Relaxed structures from a DFT study of interstitial H at the Frank partial of interstitial type in Si (Fd-3m)

They can include metastable forms and reference structures, such as a clean host or a free molecule. Learned potentials proposed many of the starting structures, and made any amorphous part.

The defect in the dipole's cell (HSi624, net moment 1 μB), relaxed in r2SCAN:
625
Lattice="20.0514 -20.3168 -0.0005 20.2121 20.3168 -0.0013 0 0 15.3992" pbc="T T T"
Si 25.354 -12.395 0.02
Si 18.642 -9.754 0.019
Si 14.108 -9.152 0.006
Si 20.891 -9.01 0.039
Si 14.132 -6.761 0.044
Si 25.563 6.779 0.042
Si 18.803 9.02 0.038
Si 25.589 9.172 0.004
Si 21.053 9.768 0.018
Si 14.338 12.399 0.018
Si 25.368 -10.052 0.057
Si 27.654 -9.525 0.1
Si 27.649 -7.144 0.115
Si 20.916 -6.659 0.078
Si 29.914 -6.564 0.125
Si 23.196 -5.976 0.097
Si 16.366 -5.892 0.067
Si 23.237 -3.6 0.136
Si 16.382 -3.513 0.117
Si 11.802 -2.806 0.121
Si 18.659 -2.736 0.126
Si 21.036 2.747 0.126
Si 27.89 2.816 0.117
Si 23.312 3.526 0.115
Si 16.452 3.606 0.138
Si 23.33 5.906 0.066
Si 16.497 5.982 0.098
Si 9.776 6.561 0.131
Si 18.776 6.669 0.077
Si 12.04 7.143 0.117
Si 12.038 9.525 0.1
Si 14.323 10.055 0.057
Si 29.928 -4.166 0.166
Si 25.525 -2.899 0.16
Si 18.71 -0.365 0.19
Si 20.985 0.376 0.187
Si 14.166 2.898 0.166
Si 9.757 4.165 0.176
Si 25.528 -0.477 0.266
Si 14.177 0.478 0.279
Si 11.917 -0.291 0.425
Si 27.794 0.299 0.394
H 30.747 0.957 0.47
Si 8.303 -1.339 1.473
Si 6.015 -1.137 1.598
Si 33.768 1.144 1.594
Si 19.747 -19.146 1.749
Si 35.831 -1.948 1.734
Si 33.715 -1.113 1.672
Si 5.956 1.124 1.656
Si 3.846 1.955 1.739
Si 37.812 1.985 1.732
Si 22.089 18.347 1.731
Si 19.942 19.159 1.749
Si 17.556 -15.989 1.84
Si 6.395 -4.771 1.841
Si 8.511 -3.635 1.842
Si 31.549 1.53 1.811
Si 22.137 16.004 1.835
Si 24.116 -16.062 1.87
Si 19.752 -15.201 1.856
Si 26.44 -13.253 1.944
Si 13.08 -13.162 1.878
Si 19.748 -12.869 1.899
Si 15.265 -12.207 1.894
Si 21.985 -12.143 1.92
Si 15.269 -9.853 1.929
Si 10.804 -9.564 1.895
Si 17.498 -9.008 1.948
Si 10.863 -7.189 1.889
Si 33.331 -4.737 1.897
Si 35.627 -4.25 1.866
Si 31.182 3.792 1.91
Si 6.361 4.739 1.898
Si 33.325 4.837 1.856
Si 28.829 7.213 1.893
Si 22.202 9.028 1.946
Si 28.893 9.589 1.892
Si 24.432 9.882 1.925
Si 17.71 12.153 1.918
Si 24.442 12.24 1.887
Si 19.946 12.881 1.896
Si 26.625 13.219 1.867
Si 13.251 13.254 1.943
Si 19.941 15.213 1.852
Si 28.738 -10.442 2.029
Si 22.006 -9.808 1.961
Si 24.283 -9.183 1.984
Si 30.999 -7.495 2.036
Si 24.305 -6.819 2.019
Si 17.516 -6.648 1.989
Si 26.587 -6.203 2.043
Si 12.977 -6.019 1.973
Si 19.778 -5.879 2.006
Si 12.971 -3.586 2.035
Si 19.81 -3.517 2.047
Si 15.229 -2.729 2.049
Si 24.466 2.74 2.046
Si 19.884 3.529 2.047
Si 26.721 3.601 2.033
Si 19.918 5.893 2.005
Si 26.719 6.036 1.97
Si 13.108 6.209 2.046
Si 22.181 6.665 1.987
Si 15.389 6.828 2.02
Si 8.693 7.496 2.041
Si 15.412 9.191 1.984
Si 17.688 9.818 1.96
Si 10.954 10.442 2.028
Si 26.624 -3.794 2.077
Si 28.906 -3.148 2.127
Si 22.098 -2.79 2.064
Si 22.129 -0.415 2.116
Si 17.572 0.425 2.122
Si 17.596 2.8 2.066
Si 10.792 3.158 2.136
Si 13.07 3.803 2.082
Si 15.307 -0.335 2.176
Si 24.398 0.346 2.166
Si 28.822 -0.703 2.402
Si 10.879 0.72 2.425
Si 8.829 -0.069 3.335
Si 30.844 0.058 3.416
Si 5.039 -1.93 3.545
Si 32.536 -1.589 3.601
Si 2.884 -1.161 3.646
Si 7.156 1.595 3.575
Si 34.681 1.954 3.568
Si 20.76 -18.342 3.679
Si 36.838 -1.144 3.66
Si 2.846 1.153 3.663
Si 36.828 1.171 3.656
Si 18.926 18.352 3.676
Si 20.828 -15.999 3.776
Si 23.046 -15.262 3.797
Si 16.467 -15.219 3.773
Si 16.424 -12.896 3.814
Si 23.075 -12.949 3.842
Si 18.639 -12.094 3.829
Si 11.95 -10.215 3.824
Si 9.713 -6.537 3.804
Si 5.19 -4.22 3.756
Si 9.736 -4.149 3.789
Si 32.247 -3.878 3.819
Si 7.444 3.88 3.819
Si 29.922 4.219 3.842
Si 34.509 4.244 3.768
Si 29.968 6.594 3.825
Si 32.109 7.742 3.807
Si 27.746 10.245 3.819
Si 21.059 12.109 3.825
Si 27.797 12.609 3.796
Si 23.273 12.915 3.808
Si 16.618 12.957 3.839
Si 23.234 15.237 3.765
Si 16.647 15.271 3.796
Si 18.864 16.009 3.773
Si 25.355 -12.393 3.87
Si 25.37 -10.05 3.907
Si 18.643 -9.753 3.87
Si 27.655 -9.522 3.95
Si 14.109 -9.149 3.857
Si 20.893 -9.009 3.889
Si 14.132 -6.759 3.895
Si 20.918 -6.658 3.927
Si 23.198 -5.973 3.947
Si 16.366 -5.891 3.917
Si 23.331 5.906 3.915
Si 16.497 5.982 3.948
Si 18.776 6.669 3.927
Si 25.563 6.778 3.892
Si 18.803 9.02 3.887
Si 25.589 9.171 3.853
Si 12.038 9.525 3.95
Si 21.053 9.768 3.867
Si 14.323 10.055 3.907
Si 14.339 12.398 3.869
Si 27.652 -7.139 3.965
Si 29.916 -6.558 3.976
Si 29.934 -4.16 4.02
Si 23.241 -3.597 3.985
Si 16.382 -3.512 3.967
Si 25.528 -2.89 4.011
Si 11.802 -2.806 3.97
Si 18.659 -2.736 3.976
Si 18.713 -0.365 4.037
Si 20.988 0.376 4.034
Si 21.036 2.748 3.975
Si 27.886 2.828 3.971
Si 14.166 2.898 4.016
Si 23.313 3.526 3.965
Si 16.452 3.606 3.988
Si 9.757 4.165 4.026
Si 9.776 6.561 3.98
Si 12.04 7.143 3.967
Si 25.52 -0.47 4.121
Si 14.176 0.478 4.128
Si 11.917 -0.291 4.274
Si 27.78 0.307 4.26
Si 8.302 -1.34 5.322
Si 6.014 -1.138 5.448
Si 31.39 1.366 5.364
Si 33.744 -1.11 5.521
Si 5.955 1.124 5.505
Si 33.678 1.15 5.454
Si 19.756 -19.148 5.602
Si 35.851 -1.947 5.592
Si 3.845 1.955 5.588
Si 37.825 1.985 5.591
Si 22.089 18.346 5.58
Si 19.942 19.157 5.597
Si 24.116 -16.062 5.719
Si 17.559 -15.99 5.692
Si 19.755 -15.2 5.707
Si 13.069 -13.194 5.724
Si 19.75 -12.869 5.75
Si 15.254 -12.222 5.743
Si 10.803 -9.559 5.747
Si 10.863 -7.186 5.74
Si 6.395 -4.771 5.691
Si 33.333 -4.734 5.747
Si 35.628 -4.247 5.718
Si 8.511 -3.635 5.691
Si 31.177 3.666 5.71
Si 6.361 4.739 5.747
Si 33.297 4.795 5.699
Si 24.442 12.24 5.736
Si 19.946 12.881 5.746
Si 26.625 13.218 5.717
Si 19.942 15.212 5.703
Si 22.137 16.004 5.684
Si 26.44 -13.252 5.794
Si 21.985 -12.144 5.77
Si 15.264 -9.863 5.778
Si 22.006 -9.808 5.811
Si 24.282 -9.184 5.834
Si 17.494 -9.013 5.798
Si 17.514 -6.652 5.838
Si 12.977 -6.018 5.823
Si 26.717 6.041 5.822
Si 22.181 6.665 5.836
Si 28.821 7.232 5.756
Si 22.202 9.028 5.795
Si 15.413 9.19 5.834
Si 28.889 9.603 5.751
Si 17.688 9.818 5.809
Si 24.432 9.882 5.774
Si 17.711 12.153 5.767
Si 13.253 13.257 5.793
Si 28.739 -10.441 5.878
Si 31.001 -7.493 5.885
Si 24.304 -6.82 5.868
Si 26.585 -6.204 5.893
Si 19.776 -5.881 5.856
Si 26.621 -3.797 5.926
Si 12.971 -3.585 5.886
Si 19.81 -3.518 5.896
Si 22.097 -2.79 5.912
Si 15.228 -2.729 5.899
Si 24.463 2.742 5.898
Si 17.596 2.801 5.915
Si 19.883 3.529 5.896
Si 26.717 3.606 5.886
Si 13.071 3.802 5.931
Si 19.918 5.893 5.855
Si 13.108 6.209 5.895
Si 15.389 6.827 5.87
Si 8.693 7.496 5.89
Si 10.954 10.444 5.877
Si 28.899 -3.151 5.979
Si 22.123 -0.414 5.967
Si 15.306 -0.335 6.025
Si 24.388 0.347 6.017
Si 17.572 0.425 5.97
Si 10.792 3.157 5.986
Si 28.812 -0.712 6.265
Si 10.879 0.72 6.274
Si 8.829 -0.069 7.184
Si 30.855 0.074 7.2
Si 5.038 -1.931 7.395
Si 32.533 -1.587 7.432
Si 7.155 1.595 7.425
Si 34.658 1.947 7.397
Si 20.765 -18.343 7.532
Si 2.882 -1.162 7.497
Si 36.85 -1.142 7.514
Si 2.85 1.152 7.514
Si 36.811 1.172 7.499
Si 18.935 18.353 7.529
Si 20.83 -16 7.627
Si 23.047 -15.263 7.648
Si 16.46 -15.222 7.621
Si 5.191 -4.22 7.607
Si 9.735 -4.148 7.64
Si 34.502 4.236 7.612
Si 27.794 12.614 7.65
Si 23.234 15.237 7.615
Si 16.648 15.271 7.645
Si 18.865 16.01 7.623
Si 16.421 -12.9 7.663
Si 23.075 -12.949 7.692
Si 25.355 -12.394 7.719
Si 18.636 -12.096 7.678
Si 11.95 -10.222 7.671
Si 18.641 -9.755 7.719
Si 14.107 -9.153 7.706
Si 20.891 -9.01 7.738
Si 14.131 -6.762 7.744
Si 9.712 -6.536 7.655
Si 32.247 -3.875 7.666
Si 7.444 3.88 7.669
Si 29.949 4.175 7.654
Si 29.98 6.564 7.659
Si 25.56 6.781 7.743
Si 32.108 7.731 7.652
Si 18.803 9.02 7.737
Si 25.587 9.174 7.704
Si 21.053 9.767 7.717
Si 27.741 10.253 7.675
Si 21.059 12.109 7.675
Si 14.339 12.399 7.718
Si 23.273 12.915 7.658
Si 16.619 12.957 7.689
Si 25.37 -10.051 7.756
Si 27.655 -9.523 7.799
Si 27.651 -7.141 7.813
Si 20.916 -6.66 7.777
Si 29.916 -6.56 7.824
Si 23.196 -5.974 7.796
Si 16.365 -5.893 7.767
Si 23.237 -3.599 7.834
Si 16.381 -3.514 7.816
Si 11.802 -2.805 7.82
Si 18.657 -2.737 7.825
Si 21.033 2.748 7.825
Si 27.887 2.822 7.818
Si 23.309 3.527 7.815
Si 16.453 3.606 7.838
Si 23.328 5.907 7.766
Si 16.497 5.981 7.798
Si 9.776 6.561 7.83
Si 18.776 6.669 7.777
Si 12.041 7.143 7.816
Si 12.039 9.524 7.798
Si 14.323 10.055 7.756
Si 29.935 -4.163 7.866
Si 25.523 -2.891 7.859
Si 18.707 -0.365 7.887
Si 20.98 0.376 7.883
Si 14.166 2.898 7.866
Si 9.757 4.165 7.875
Si 25.511 -0.471 7.97
Si 14.177 0.478 7.978
Si 11.918 -0.291 8.124
Si 27.767 0.305 8.109
Si 8.302 -1.339 9.173
Si 31.39 1.361 9.162
Si 6.014 -1.137 9.298
Si 33.676 1.149 9.295
Si 35.848 -1.947 9.437
Si 33.74 -1.113 9.355
Si 5.957 1.124 9.356
Si 3.847 1.954 9.439
Si 37.816 1.983 9.433
Si 22.091 18.346 9.433
Si 19.75 -19.147 9.45
Si 17.556 -15.991 9.539
Si 6.394 -4.77 9.543
Si 8.511 -3.634 9.542
Si 33.295 4.79 9.544
Si 22.138 16.004 9.534
Si 19.944 19.158 9.451
Si 24.116 -16.062 9.569
Si 19.752 -15.202 9.556
Si 26.44 -13.253 9.643
Si 13.068 -13.199 9.572
Si 19.748 -12.87 9.599
Si 15.252 -12.224 9.591
Si 21.983 -12.145 9.619
Si 15.263 -9.866 9.627
Si 10.803 -9.566 9.594
Si 17.493 -9.015 9.647
Si 10.862 -7.19 9.589
Si 33.331 -4.735 9.593
Si 35.627 -4.248 9.567
Si 31.178 3.654 9.551
Si 6.361 4.738 9.597
Si 28.829 7.213 9.593
Si 22.201 9.028 9.646
Si 28.891 9.589 9.595
Si 24.431 9.882 9.626
Si 17.711 12.153 9.617
Si 24.441 12.241 9.588
Si 19.946 12.881 9.596
Si 26.624 13.22 9.571
Si 13.252 13.256 9.641
Si 19.943 15.212 9.552
Si 28.738 -10.443 9.727
Si 22.004 -9.81 9.66
Si 24.28 -9.186 9.683
Si 31 -7.498 9.732
Si 24.301 -6.823 9.717
Si 17.512 -6.653 9.687
Si 26.582 -6.208 9.741
Si 12.977 -6.02 9.672
Si 19.774 -5.883 9.705
Si 12.971 -3.587 9.735
Si 19.806 -3.52 9.745
Si 15.229 -2.73 9.749
Si 24.461 2.741 9.746
Si 19.883 3.529 9.747
Si 26.716 3.603 9.731
Si 19.918 5.893 9.706
Si 26.717 6.038 9.671
Si 13.108 6.209 9.745
Si 22.18 6.666 9.687
Si 15.389 6.827 9.719
Si 8.693 7.495 9.739
Si 15.413 9.19 9.683
Si 17.688 9.817 9.659
Si 10.954 10.441 9.726
Si 26.616 -3.801 9.773
Si 28.895 -3.158 9.821
Si 22.092 -2.792 9.761
Si 22.112 -0.416 9.814
Si 17.572 0.424 9.822
Si 17.596 2.8 9.766
Si 10.792 3.157 9.835
Si 13.071 3.802 9.781
Si 15.306 -0.336 9.876
Si 24.371 0.346 9.86
Si 28.805 -0.718 10.1
Si 10.88 0.72 10.124
Si 8.829 -0.069 11.035
Si 30.859 0.069 11.002
Si 5.039 -1.929 11.246
Si 34.658 1.947 11.238
Si 32.533 -1.591 11.268
Si 2.884 -1.161 11.348
Si 36.811 1.172 11.346
Si 7.156 1.595 11.275
Si 20.762 -18.343 11.379
Si 36.844 -1.142 11.362
Si 2.848 1.153 11.363
Si 18.93 18.353 11.38
Si 20.827 -16 11.476
Si 23.045 -15.264 11.497
Si 16.459 -15.222 11.469
Si 23.074 -12.95 11.541
Si 16.42 -12.9 11.511
Si 18.635 -12.097 11.527
Si 11.949 -10.223 11.52
Si 9.713 -6.538 11.505
Si 5.189 -4.218 11.458
Si 9.736 -4.149 11.49
Si 32.243 -3.878 11.514
Si 7.445 3.881 11.519
Si 29.949 4.168 11.498
Si 34.502 4.236 11.457
Si 29.981 6.559 11.507
Si 32.108 7.73 11.498
Si 27.747 10.242 11.523
Si 21.058 12.109 11.525
Si 27.797 12.607 11.499
Si 23.272 12.915 11.508
Si 16.619 12.956 11.539
Si 23.234 15.238 11.466
Si 16.649 15.27 11.493
Si 18.865 16.01 11.473
Si 25.354 -12.396 11.569
Si 25.367 -10.053 11.606
Si 18.64 -9.757 11.568
Si 27.653 -9.527 11.648
Si 14.107 -9.155 11.555
Si 20.889 -9.012 11.588
Si 14.131 -6.763 11.594
Si 20.913 -6.662 11.626
Si 23.192 -5.979 11.645
Si 16.365 -5.893 11.617
Si 23.33 5.906 11.616
Si 16.497 5.982 11.648
Si 18.776 6.669 11.627
Si 25.564 6.779 11.593
Si 18.803 9.02 11.587
Si 25.588 9.172 11.554
Si 12.038 9.524 11.649
Si 21.052 9.768 11.568
Si 14.323 10.054 11.606
Si 14.339 12.397 11.566
Si 27.648 -7.147 11.661
Si 29.914 -6.569 11.67
Si 29.929 -4.176 11.706
Si 23.231 -3.603 11.682
Si 16.381 -3.514 11.667
Si 25.515 -2.9 11.705
Si 11.802 -2.806 11.67
Si 18.658 -2.737 11.676
Si 18.709 -0.366 11.74
Si 20.984 0.376 11.738
Si 21.035 2.747 11.676
Si 27.883 2.819 11.665
Si 14.166 2.898 11.716
Si 23.312 3.526 11.666
Si 16.452 3.606 11.688
Si 9.757 4.165 11.726
Si 9.776 6.561 11.68
Si 12.041 7.143 11.667
Si 25.488 -0.478 11.806
Si 14.177 0.478 11.829
Si 27.733 0.298 11.925
Si 11.917 -0.292 11.974
Si 31.395 1.379 12.949
Si 8.303 -1.34 13.022
Si 6.016 -1.137 13.148
Si 33.677 1.15 13.135
Si 33.737 -1.112 13.196
Si 5.956 1.125 13.205
Si 19.75 -19.147 13.299
Si 35.846 -1.949 13.287
Si 3.846 1.955 13.289
Si 37.817 1.984 13.28
Si 22.089 18.347 13.283
Si 19.941 19.158 13.3
Si 24.116 -16.062 13.419
Si 17.554 -15.991 13.388
Si 19.75 -15.202 13.406
Si 13.066 -13.195 13.42
Si 19.746 -12.871 13.448
Si 15.253 -12.223 13.44
Si 10.804 -9.566 13.444
Si 10.863 -7.19 13.439
Si 6.395 -4.771 13.391
Si 33.334 -4.739 13.437
Si 35.628 -4.25 13.415
Si 8.511 -3.635 13.391
Si 31.177 3.659 13.404
Si 6.361 4.739 13.447
Si 33.296 4.794 13.39
Si 28.835 7.205 13.445
Si 28.894 9.583 13.447
Si 24.442 12.241 13.437
Si 19.945 12.881 13.446
Si 26.625 13.219 13.418
Si 19.942 15.213 13.403
Si 22.137 16.004 13.385
Si 26.44 -13.253 13.493
Si 21.982 -12.148 13.469
Si 15.263 -9.865 13.477
Si 22.001 -9.814 13.51
Si 24.276 -9.193 13.533
Si 17.493 -9.015 13.497
Si 17.513 -6.653 13.538
Si 12.977 -6.02 13.522
Si 26.72 6.036 13.521
Si 22.181 6.665 13.537
Si 22.202 9.028 13.496
Si 15.412 9.191 13.533
Si 17.688 9.818 13.509
Si 24.431 9.882 13.475
Si 17.71 12.153 13.467
Si 13.252 13.252 13.49
Si 28.738 -10.442 13.577
Si 30.999 -7.496 13.583
Si 24.292 -6.833 13.567
Si 26.571 -6.227 13.59
Si 19.776 -5.882 13.555
Si 26.592 -3.829 13.621
Si 12.971 -3.587 13.585
Si 19.808 -3.519 13.596
Si 22.096 -2.792 13.613
Si 15.229 -2.729 13.599
Si 24.466 2.74 13.598
Si 17.596 2.8 13.615
Si 19.883 3.529 13.597
Si 26.722 3.601 13.582
Si 13.071 3.802 13.631
Si 19.918 5.893 13.555
Si 13.108 6.209 13.595
Si 15.389 6.828 13.57
Si 8.692 7.495 13.59
Si 10.954 10.442 13.577
Si 28.865 -3.209 13.661
Si 22.123 -0.417 13.67
Si 15.306 -0.336 13.726
Si 24.389 0.345 13.718
Si 17.571 0.425 13.672
Si 10.792 3.158 13.685
Si 28.713 -0.784 13.886
Si 10.88 0.72 13.974
Si 30.818 -0.118 14.587
Si 8.829 -0.069 14.884
Si 5.039 -1.93 15.095
Si 32.551 -1.615 15.125
Si 7.156 1.595 15.125
Si 34.657 1.969 15.069
Si 20.762 -18.342 15.229
Si 2.884 -1.161 15.197
Si 36.837 -1.139 15.212
Si 2.847 1.153 15.213
Si 36.807 1.176 15.191
Si 18.925 18.355 15.23
Si 20.828 -16 15.325
Si 23.046 -15.263 15.347
Si 16.461 -15.218 15.32
Si 5.19 -4.22 15.306
Si 9.736 -4.149 15.339
Si 34.498 4.253 15.31
Si 27.796 12.609 15.346
Si 23.234 15.238 15.315
Si 16.648 15.27 15.344
Si 18.863 16.012 15.323
Si 16.422 -12.895 15.361
Si 23.074 -12.95 15.391
Si 18.637 -12.095 15.377
Si 11.951 -10.222 15.37
Si 9.713 -6.538 15.354
Si 32.244 -3.898 15.362
Si 7.444 3.881 15.369
Si 29.957 4.151 15.358
Si 29.988 6.551 15.363
Si 32.112 7.732 15.351
Si 27.745 10.246 15.369
Si 21.059 12.109 15.375
Si 23.273 12.915 15.358
Si 16.618 12.956 15.389
